Relaxed structures: Fm-3m GdSb(100) on P42/mnm CoGa3(001)

2 cells of GdSb(100) on 1 of CoGa3(001), with [010] along [100]; the film is strained by −1.1% and −1.1% in the plane and +0.5% along its normal. The learned potential PET-MAD placed the film on the substrate, for up to three pairs of terminations. DFT then relaxed up to 6 Å on each side of the interface, with the rest of the substrate held and the rest of the film rigid, and the same atoms of each slab alone.

The interface (8 Co, 24 Ga, 8 Gd and 8 Sb atoms), relaxed in r2SCAN+rVV10:
48
Lattice="6.1609 0 0 0 6.1609 0 0 0 35.84" pbc="T T F"
Ga 5.312 0.841 6.619
Ga 1.99 1.985 6.628
Ga 4.166 4.168 6.615
Ga 0.845 5.329 6.635
Co 4.025 2.134 8.036
Ga 6.16 3.079 7.972
Co 2.136 4.019 8.042
Ga 3.087 6.156 7.975
Ga 2.129 2.125 9.577
Ga 4.037 4.032 9.572
Ga 5.211 0.948 9.703
Ga 0.946 5.214 9.7
Ga 3.08 0 11.238
Co 0.956 0.956 11.238
Ga 0 3.08 11.238
Co 5.205 5.205 11.238
Ga 5.23 0.93 12.793
Ga 0.941 5.219 12.778
Ga 2.147 2.143 12.875
Ga 4.017 4.014 12.875
Co 4.046 2.113 14.438
Ga 0.002 3.07 14.412
Co 2.121 4.038 14.417
Ga 3.087 6.158 14.412
Ga 2.134 2.121 15.948
Ga 4.038 4.025 15.946
Ga 5.155 1.002 16.237
Ga 0.977 5.18 16.159
Co 0.983 0.941 17.571
Ga 0.086 3.091 17.6
Co 5.217 5.174 17.571
Ga 3.065 6.068 17.599
Gd 4.393 1.754 19.868
Sb 1.3 1.935 19.934
Sb 4.216 4.847 19.931
Gd 1.106 5.046 19.901
Gd 1.215 1.834 23.005
Sb 4.303 1.843 22.989
Sb 1.229 4.918 23.013
Gd 4.313 4.931 23.004
Sb 1.228 1.837 26.071
Sb 4.309 4.917 26.071
Gd 4.309 1.834 26.152
Gd 1.229 4.914 26.152
Gd 1.225 1.834 29.062
Gd 4.305 4.915 29.062
Sb 4.307 1.836 29.321
Sb 1.227 4.917 29.321

The strained slab of Fm-3m GdSb(100) alone (8 Gd and 8 Sb atoms), relaxed in r2SCAN+rVV10:
16
Lattice="6.1609 0 0 0 6.1609 0 0 0 23.04" pbc="T T F"
Sb 1.209 1.844 6.74
Sb 4.29 4.925 6.74
Gd 4.29 1.844 6.966
Gd 1.21 4.925 6.966
Gd 1.209 1.843 9.915
Gd 4.29 4.923 9.916
Sb 4.29 1.843 9.994
Sb 1.21 4.923 9.994
Sb 1.209 1.842 13.026
Sb 4.29 4.923 13.026
Gd 4.29 1.839 13.107
Gd 1.21 4.92 13.107
Gd 1.206 1.84 16.017
Gd 4.286 4.92 16.017
Sb 4.288 1.842 16.276
Sb 1.208 4.922 16.276

The interface (8 Co, 24 Ga, 8 Gd and 8 Sb atoms), relaxed in r2SCAN+rVV10:
48
Lattice="6.1609 0 0 0 6.1609 0 0 0 38.4" pbc="T T F"
Ga 0.005 3.085 7.497
Ga 3.074 6.155 7.5
Co 0.914 0.916 7.883
Co 5.244 5.245 7.878
Ga 5.142 1.018 9.188
Ga 1.009 5.152 9.202
Ga 2.148 2.14 9.335
Ga 4.022 4.021 9.345
Co 4.03 2.131 10.931
Ga 0.003 3.071 10.853
Co 2.131 4.029 10.933
Ga 3.083 6.16 10.856
Ga 5.228 0.933 12.545
Ga 2.147 2.147 12.469
Ga 4.013 4.013 12.469
Ga 0.933 5.228 12.545
Ga 3.081 0 14.13
Co 0.964 0.964 14.092
Ga 6.16 3.081 14.13
Co 5.198 5.198 14.091
Ga 5.196 0.965 15.588
Ga 0.966 5.197 15.588
Ga 2.101 2.1 15.801
Ga 4.063 4.064 15.802
Co 4.036 2.126 17.236
Co 2.127 4.037 17.236
Ga 3.081 0.002 17.476
Ga 0.002 3.081 17.469
Ga 5.284 0.884 18.914
Ga 2.153 2.155 18.889
Ga 4.016 4.013 18.883
Ga 0.877 5.277 18.915
Sb 4.566 1.585 21.516
Sb 1.585 4.564 21.516
Gd 1.468 1.467 21.674
Gd 4.682 4.682 21.677
Sb 1.541 1.54 24.736
Gd 4.613 1.537 24.673
Gd 1.538 4.611 24.673
Sb 4.609 4.608 24.737
Sb 4.615 1.534 27.77
Sb 1.535 4.614 27.77
Gd 1.535 1.531 27.851
Gd 4.616 4.611 27.851
Gd 4.612 1.532 30.761
Gd 1.531 4.612 30.761
Sb 1.533 1.533 31.02
Sb 4.614 4.614 31.02

The interface (8 Co, 24 Ga, 8 Gd and 8 Sb atoms), relaxed in r2SCAN+rVV10:
48
Lattice="6.1609 0 0 0 6.1609 0 0 0 38.4" pbc="T T F"
Ga 4.087 3.989 7.397
Ga 0.22 5.156 7.703
Ga 3.041 0.098 8.394
Ga 0.124 2.591 8.442
Co 2.072 4.083 8.711
Co 4.018 2.149 8.858
Ga 2.092 2.106 10.187
Ga 4.053 4.075 10.22
Ga 5.223 0.882 10.34
Ga 0.975 5.18 10.431
Ga 3.079 0.009 11.864
Co 0.956 0.956 11.937
Ga 6.143 3.065 11.851
Co 5.202 5.205 11.945
Ga 5.228 0.933 13.473
Ga 2.147 2.147 13.55
Ga 4.013 4.013 13.55
Ga 0.933 5.228 13.473
Co 2.118 4.034 15.044
Co 4.05 2.113 15.084
Ga 6.126 3.164 15.223
Ga 3.111 6.131 15.275
Ga 2.061 2.088 16.543
Ga 5.311 0.946 16.704
Ga 3.951 3.929 16.737
Ga 1.06 5.104 16.909
Co 5.218 5.223 18.123
Co 1.03 0.944 18.284
Ga 2.979 5.744 18.689
Ga 0.117 3.236 18.759
Ga 2.777 2.306 19.151
Ga 5.112 1.03 19.424
Gd 4.517 3.621 21.374
Gd 1.284 0.554 21.512
Sb 1.465 3.66 21.484
Sb 4.381 0.517 21.872
Sb 1.489 0.563 24.7
Gd 1.496 3.645 24.692
Sb 4.576 3.66 24.686
Gd 4.584 0.585 24.818
Sb 4.583 0.573 27.806
Sb 1.503 3.653 27.806
Gd 1.503 0.57 27.887
Gd 4.583 3.65 27.887
Gd 4.58 0.57 30.797
Gd 1.499 3.651 30.797
Sb 1.501 0.572 31.056
Sb 4.582 3.652 31.056
